Relaxed structures: Fm-3m Au(111) on Pnma K2SO4(100)

8 cells of Au(111) on 1 of K2SO4(100), with [10-1] along [010]; the film is strained by −1.5% and −2.4% in the plane and +2.6% along its normal. The learned potential PET-MAD placed the film on the substrate, for up to three pairs of terminations. DFT then relaxed up to 6 Å on each side of the interface, with the rest of the substrate held and the rest of the film rigid, and the same atoms of each slab alone.

The interface (Au40K20O40S10), relaxed in r2SCAN+rVV10:
110
Lattice="5.6761 0 0 0 9.9218 0 0 0 44.8" pbc="T T F"
O 4.25 6.529 7.25
K 1.416 6.907 7.234
K 4.255 9.183 8.277
O 0.205 1.419 8.442
O 4.252 4.368 8.434
O 1.412 9.233 8.411
O 2.629 1.413 8.451
S 4.253 5.831 8.574
S 1.414 0.725 8.925
K 1.42 3.888 9.345
O 3.036 6.262 9.321
O 5.475 6.259 9.315
O 1.407 0.703 10.413
K 4.26 2.004 10.495
K 1.419 7.905 10.775
O 4.256 9.077 10.893
K 4.258 5.894 11.913
O 0.206 3.488 12.089
O 2.627 3.48 12.088
O 1.423 5.571 12.141
S 4.257 9.128 12.368
S 1.419 4.166 12.621
O 4.257 0.606 12.861
O 3.049 8.445 12.89
O 5.465 8.445 12.89
K 1.419 0.895 13.088
O 1.419 4.128 14.094
K 4.257 2.959 14.25
K 1.419 6.963 14.429
O 4.257 5.793 14.585
K 4.257 9.027 15.592
O 0.211 1.477 15.79
O 2.627 1.477 15.79
O 1.419 9.316 15.818
S 4.257 5.756 16.058
S 1.419 0.795 16.308
O 4.257 4.355 16.549
O 3.049 6.438 16.577
O 5.465 6.438 16.577
K 1.419 4.066 16.775
O 1.419 0.832 17.781
K 4.257 2.002 17.938
K 1.419 7.92 18.117
O 4.257 9.089 18.273
K 4.257 5.856 19.279
O 0.211 3.484 19.477
O 2.627 3.484 19.477
O 1.419 5.567 19.506
S 4.258 9.147 19.752
S 1.419 4.167 20.002
O 4.259 0.636 20.208
O 3.048 8.467 20.287
O 5.468 8.465 20.286
K 1.421 0.923 20.405
O 1.419 4.121 21.479
K 4.26 2.956 21.572
K 1.419 6.958 21.899
O 4.262 5.762 21.992
O 0.213 1.177 22.923
O 2.647 1.171 22.918
K 4.262 8.8 22.997
S 4.259 5.704 23.48
S 1.43 0.756 23.671
O 1.427 9.221 23.849
O 4.258 4.269 23.916
O 3.043 6.369 23.99
O 5.472 6.37 23.996
K 1.422 4.235 24.226
K 4.267 1.932 24.869
O 1.434 1.481 24.986
Au 1.619 0.805 27.594
Au 1.62 5.778 27.601
Au 4.458 5.779 27.561
Au 0.202 8.24 27.592
Au 3.039 8.241 27.592
Au 0.194 3.31 27.691
Au 3.034 3.313 27.702
Au 4.458 0.774 27.772
Au 0.212 1.616 30.113
Au 3.027 1.615 30.114
Au 1.618 4.113 30.118
Au 4.457 4.11 30.118
Au 0.202 6.578 30.076
Au 3.039 6.578 30.076
Au 4.459 9.032 30.12
Au 1.62 9.056 30.067
Au 1.62 2.403 32.503
Au 4.458 2.403 32.503
Au 0.201 4.883 32.503
Au 3.039 4.883 32.503
Au 1.62 7.363 32.503
Au 4.458 7.363 32.503
Au 0.201 9.844 32.503
Au 3.039 9.844 32.503
Au 1.622 0.747 34.944
Au 4.46 0.747 34.944
Au 0.203 3.228 34.944
Au 3.041 3.228 34.944
Au 1.622 5.708 34.944
Au 4.46 5.708 34.944
Au 0.203 8.189 34.944
Au 3.041 8.189 34.944
Au 0.204 1.579 37.448
Au 3.043 1.579 37.448
Au 1.624 4.06 37.448
Au 4.462 4.06 37.448
Au 0.204 6.54 37.448
Au 3.043 6.54 37.448
Au 1.624 9.021 37.448
Au 4.462 9.021 37.448

The strained slab of Fm-3m Au(111) alone (Au40), relaxed in r2SCAN+rVV10:
40
Lattice="5.6761 0 0 0 9.9218 0 0 0 23.04" pbc="T T F"
Au 1.631 0.841 6.663
Au 4.469 0.841 6.663
Au 0.212 3.321 6.663
Au 3.05 3.321 6.663
Au 1.631 5.802 6.663
Au 4.469 5.802 6.663
Au 0.212 8.282 6.663
Au 3.05 8.282 6.663
Au 0.213 1.655 9.124
Au 3.051 1.655 9.124
Au 1.633 4.135 9.124
Au 4.471 4.135 9.124
Au 0.214 6.615 9.124
Au 3.052 6.616 9.124
Au 1.632 9.096 9.124
Au 4.47 9.096 9.124
Au 1.635 2.467 11.523
Au 4.473 2.467 11.523
Au 0.216 4.948 11.523
Au 3.054 4.948 11.523
Au 1.635 7.428 11.523
Au 4.473 7.428 11.523
Au 0.216 9.909 11.523
Au 3.054 9.909 11.523
Au 1.637 0.812 13.964
Au 4.475 0.812 13.964
Au 0.217 3.292 13.964
Au 3.056 3.292 13.964
Au 1.637 5.773 13.964
Au 4.475 5.773 13.964
Au 0.217 8.253 13.964
Au 3.056 8.253 13.964
Au 0.219 1.644 16.468
Au 3.057 1.644 16.468
Au 1.638 4.124 16.468
Au 4.476 4.124 16.468
Au 0.219 6.605 16.468
Au 3.057 6.605 16.468
Au 1.638 9.085 16.468
Au 4.476 9.085 16.468

The interface (Au40K20O40S10), relaxed in r2SCAN+rVV10:
110
Lattice="5.6761 0 0 0 9.9218 0 0 0 44.8" pbc="T T F"
K 4.249 3.037 6.83
O 4.268 5.693 7.181
O 0.194 1.548 8.174
O 2.623 1.56 8.185
K 4.257 8.81 8.197
O 1.417 9.376 8.283
S 1.409 0.87 8.707
S 4.258 5.687 8.659
O 4.255 4.269 9.145
O 3.048 6.364 9.183
O 5.46 6.365 9.197
K 1.418 4.14 9.484
O 1.403 0.972 10.19
K 4.256 1.955 10.47
K 1.421 7.962 10.595
O 4.256 9.091 10.847
K 4.257 5.862 11.852
O 0.206 3.483 12.055
O 2.627 3.475 12.054
O 1.423 5.569 12.08
S 4.257 9.126 12.325
S 1.419 4.166 12.576
O 4.257 0.606 12.817
O 3.049 8.445 12.845
O 5.465 8.445 12.845
K 1.419 0.895 13.043
O 1.419 4.128 14.049
K 4.257 2.959 14.205
K 1.419 6.963 14.385
O 4.257 5.793 14.541
K 4.257 9.027 15.547
O 0.211 1.477 15.745
O 2.627 1.477 15.745
O 1.419 9.316 15.774
S 4.257 5.756 16.014
S 1.419 0.795 16.264
O 4.257 4.355 16.504
O 3.049 6.438 16.533
O 5.465 6.438 16.533
K 1.419 4.066 16.731
O 1.419 0.832 17.737
K 4.257 2.002 17.893
K 1.419 7.92 18.072
O 4.257 9.089 18.229
K 4.257 5.856 19.235
O 0.211 3.484 19.433
O 2.627 3.484 19.433
O 1.419 5.567 19.461
S 4.252 9.129 19.703
S 1.42 4.165 19.956
O 4.25 0.613 20.199
O 3.042 8.444 20.221
O 5.466 8.451 20.225
K 1.425 0.913 20.427
O 1.419 4.126 21.434
K 4.294 3.037 21.711
K 1.368 6.929 21.773
O 4.223 5.879 22.012
K 4.311 9.222 22.813
O 0.283 1.478 23.13
O 1.519 9.326 23.065
O 2.695 1.508 23.245
S 4.192 5.856 23.496
S 1.476 0.781 23.658
O 4.511 4.504 24
O 2.829 6.24 23.959
O 5.174 6.85 24.008
K 1.485 3.871 24.167
O 1.406 0.669 25.136
K 1.429 7.905 25.235
Au 1.467 1.423 27.942
Au 4.305 1.423 28.018
Au 0.046 3.897 28.006
Au 2.887 3.896 28.007
Au 4.305 6.378 28.016
Au 1.468 6.356 28.115
Au 0.038 8.866 28.111
Au 2.893 8.865 28.106
Au 0.051 2.223 30.476
Au 2.882 2.223 30.476
Au 1.467 4.686 30.514
Au 4.305 4.695 30.492
Au 0.043 7.178 30.521
Au 2.891 7.178 30.521
Au 1.467 9.681 30.507
Au 4.304 9.681 30.527
Au 0.048 0.531 32.906
Au 2.886 0.531 32.906
Au 1.467 3.011 32.906
Au 4.305 3.011 32.906
Au 0.048 5.491 32.906
Au 2.886 5.491 32.906
Au 1.467 7.972 32.906
Au 4.305 7.972 32.906
Au 1.469 1.356 35.348
Au 4.307 1.356 35.348
Au 0.05 3.836 35.348
Au 2.888 3.836 35.348
Au 1.469 6.317 35.348
Au 4.307 6.317 35.348
Au 0.05 8.797 35.348
Au 2.888 8.797 35.348
Au 0.051 2.188 37.851
Au 2.89 2.188 37.851
Au 1.47 4.668 37.851
Au 4.309 4.668 37.851
Au 0.051 7.148 37.851
Au 2.89 7.148 37.851
Au 1.47 9.629 37.851
Au 4.309 9.629 37.851
